Relaxed surfaces of AgIn3P2Te2 (P-4m2)

Miller indices refer to the conventional cell with roughly a = 4.3 Å, c = 12.7 Å. A slab's termination, or an adsorbate's site, needn't be the most stable one. Unless it was free, the lattice is the bulk crystal's, which may come from another functional.

A (001) slab (AgIn3P2Te2), relaxed in r2SCAN+rVV10 with the first 4 atoms held:
8
Lattice="4.3007 0 0 0 4.3007 0 0 0 25.315" pbc="T T F"
In 2.15 2.15 10.68
P 0 2.15 12.096
In 0 0 13.515
P 2.15 0 14.933
Ag 0 0 7.291
Te 2.15 0 8.825
In 2.15 2.15 16.409
Te 0 2.15 18.129
